Relaxed crystal structures

V3Pt (Pm-3m), relaxed in PBE:
{"group": "Pm-3m", "cell": {"a": 3.83}, "sites": [["Pt", "1a", 0, 0, 0], ["V", "3c", 0, 0.5, 0.5]]}

V3Pt (Fm-3m), relaxed in PBE:
{"group": "Fm-3m", "cell": {"a": 6.055}, "sites": [["Pt", "4a", 0, 0, 0], ["V", "4b", 0.5, 0.5, 0.5], ["V", "8c", 0.25, 0.25, 0.25]]}

V2Pt (P63/mmc), relaxed in PBE:
{"group": "P6_3/mmc", "cell": {"a": 4.384, "c": 5.239}, "sites": [["V", "2a", 0, 0, 0], ["V", "2d", "1/3", "2/3", 0.75], ["Pt", "2c", "1/3", "2/3", 0.25]]}

V2Pt (Cmcm), relaxed in PBE:
{"group": "Cmcm", "cell": {"a": 4.417, "b": 7.537, "c": 5.239}, "sites": [["V", "4a", 0, 0, 0], ["V", "4c", 0, 0.3233, 0.25], ["Pt", "4c", 0, 0.6613, 0.25]]}

V2Pt (Pnma), no spin, relaxed in PBE:
{"group": "Pnma", "cell": {"a": 5.196, "b": 4.329, "c": 7.674}, "sites": [["V", "4c", 0.7835, 0.25, 0.0929], ["V", "4c", 0.9941, 0.25, 0.7511], ["Pt", "4c", 0.2684, 0.25, 0.0773]]}

V2Pt (P4/nmm), relaxed in PBE:
{"group": "P4/nmm", "origin": 1, "cell": {"a": 3.624, "c": 6.87}, "sites": [["V", "2a", 0, 0, 0], ["V", "2c", 0, 0.5, 0.3551], ["Pt", "2c", 0, 0.5, 0.7157]]}

V2Pt (I4/mmm), relaxed in PBE:
{"group": "I4/mmm", "cell": {"a": 3.101, "c": 8.879}, "sites": [["Pt", "2a", 0, 0, 0], ["V", "4e", 0, 0, 0.3231]]}

VPt (Pm-3m), relaxed in PBE:
{"group": "Pm-3m", "cell": {"a": 3.124}, "sites": [["V", "1a", 0, 0, 0], ["Pt", "1b", 0.5, 0.5, 0.5]]}

V2Pt (Cmcm), relaxed in PBE:
{"group": "Cmcm", "cell": {"a": 3.925, "b": 12.144, "c": 3.562}, "sites": [["Pt", "4c", 0, 0.0868, 0.25], ["V", "4c", 0, 0.7458, 0.25], ["V", "4c", 0, 0.4251, 0.25]]}

V2Pt (P-62m), relaxed in PBE:
{"group": "P-62m", "cell": {"a": 7.503, "c": 2.656}, "sites": [["V", "3f", 0.2989, 0, 0], ["V", "3g", 0.6287, 0, 0.5], ["Pt", "2c", "1/3", "2/3", 0], ["Pt", "1b", 0, 0, 0.5]]}

V2Pt (Fm-3m), relaxed in PBE:
{"group": "Fm-3m", "cell": {"a": 5.959}, "sites": [["Pt", "4a", 0, 0, 0], ["V", "8c", 0.25, 0.25, 0.25]]}

V11Pt5 (P-4m2), relaxed in PBE:
{"group": "P-4m2", "cell": {"a": 4.8, "c": 9.764}, "sites": [["Pt", "1a", 0, 0, 0], ["V", "1d", 0, 0, 0.5], ["V", "2e", 0, 0, 0.2618], ["Pt", "2g", 0, 0.5, 0.8608], ["Pt", "2g", 0, 0.5, 0.3715], ["V", "4k", 0.2518, 0.5, 0.1183], ["V", "4k", 0.2502, 0.5, 0.6194]]}
